Relaxed structures: Pm-3n V3Sn(110) on P21/c HfO2(10-1)

1 cell of V3Sn(110) on 1 of HfO2(10-1), with [001] along [010]; the film is strained by +4.9% and −3.8% in the plane and +0.6% along its normal. The learned potential PET-MAD placed the film on the substrate, for up to three pairs of terminations. DFT then relaxed up to 6 Å on each side of the interface, with the rest of the substrate held and the rest of the film rigid, and the same atoms of each slab alone.

The interface (20 Hf, 40 O, 8 Sn and 24 V atoms), relaxed in r2SCAN+rVV10:
92
Lattice="5.1704 0 0 0 6.7011 0 0 0 48" pbc="T T F"
O 4.761 5.865 7.2
Hf 4.998 0.942 8.137
O 3.947 2.889 8.108
O 1.231 2.549 8.321
Hf 0.091 4.399 8.516
O 0.968 6.367 9.159
O 3.497 0.722 9.367
Hf 2.743 2.687 9.807
O 3.851 4.677 10.011
O 1.332 4.205 10.348
Hf 2.378 6.146 10.561
O 1.713 1.393 11.088
O 4.292 2.514 11.281
Hf 4.954 4.398 11.925
O 3.93 6.389 12.077
O 1.254 5.922 12.346
Hf 0.209 1.22 12.453
O 0.848 3.136 13.117
O 3.433 4.235 13.28
Hf 2.799 6.173 13.914
O 3.837 1.446 14.054
O 1.334 0.967 14.317
Hf 2.371 2.941 14.457
O 1.737 4.879 15.091
O 4.323 5.977 15.254
Hf 4.956 1.214 15.889
O 3.919 3.188 16.029
O 1.252 2.709 16.291
Hf 0.214 4.683 16.431
O 0.848 6.621 17.066
O 3.433 1.018 17.229
Hf 2.799 2.956 17.863
O 3.837 4.93 18.003
O 1.334 4.452 18.266
Hf 2.371 6.426 18.406
O 1.737 1.662 19.04
O 4.323 2.761 19.203
Hf 4.956 4.698 19.837
O 3.919 6.673 19.978
O 1.252 6.194 20.24
Hf 0.214 1.467 20.38
O 0.848 3.404 21.015
O 3.433 4.503 21.177
Hf 2.792 6.444 21.815
O 3.836 1.716 21.957
O 1.331 1.242 22.215
Hf 2.372 3.208 22.354
O 1.721 5.131 22.97
O 4.29 6.26 23.181
Hf 4.953 1.472 23.812
O 3.956 3.464 23.918
O 1.304 2.962 24.255
Hf 0.216 4.968 24.332
O 0.898 0.192 24.916
O 3.502 1.335 25.237
Hf 2.839 3.216 25.752
O 3.804 5.183 25.878
O 1.217 4.693 26.182
Hf 2.295 6.609 26.381
O 1.871 1.89 27.14
V 4.76 5.524 27.613
V 1.282 3.717 27.946
V 0.648 1.2 28.619
V 3.242 1.434 28.686
V 4.447 3.767 29.286
V 1.853 5.588 29.382
Sn 4.434 6.283 30.289
Sn 1.837 3.011 30.417
V 1.865 0.375 31.131
V 4.422 2.169 31.153
V 0.575 4.705 32.106
V 3.19 4.679 32.116
V 4.479 0.398 32.932
V 1.907 2.226 32.987
Sn 4.481 2.994 33.803
Sn 1.895 6.341 33.804
V 1.895 3.753 34.666
V 4.479 5.581 34.669
V 0.602 1.317 35.555
V 3.187 1.318 35.554
V 4.479 3.759 36.452
V 1.892 5.577 36.453
Sn 1.895 2.983 37.274
Sn 4.477 6.351 37.276
V 1.89 0.466 38.211
V 4.481 2.167 38.215
V 0.601 4.666 38.953
V 3.19 4.663 38.952
V 4.493 0.364 39.914
V 1.889 2.267 39.91
Sn 4.478 3.047 40.813
Sn 1.902 6.281 40.809

The strained slab of Pm-3n V3Sn(110) alone (8 Sn and 24 V atoms), relaxed in r2SCAN+rVV10:
32
Lattice="5.1704 0 0 0 6.7011 0 0 0 25.92" pbc="T T F"
V 4.451 5.891 6.422
V 1.879 4.213 6.488
V 0.355 1.393 7.234
V 3.327 1.39 7.246
V 1.856 5.61 7.799
V 4.404 3.811 7.884
Sn 1.829 3.03 8.918
Sn 4.442 6.31 9.014
V 4.418 2.277 9.711
V 1.856 0.435 9.778
V 0.565 4.645 10.738
V 3.113 4.65 10.724
V 1.839 2.216 11.514
V 4.421 0.392 11.574
Sn 4.423 2.985 12.41
Sn 1.837 6.332 12.411
V 1.838 3.745 13.273
V 4.422 5.572 13.276
V 0.544 1.308 14.162
V 3.13 1.309 14.161
V 4.422 3.75 15.059
V 1.834 5.568 15.06
Sn 1.837 2.974 15.881
Sn 4.419 6.342 15.883
V 1.832 0.457 16.818
V 4.423 2.158 16.822
V 0.543 4.658 17.56
V 3.132 4.654 17.559
V 4.435 0.355 18.521
V 1.832 2.258 18.517
Sn 4.42 3.038 19.42
Sn 1.845 6.272 19.416
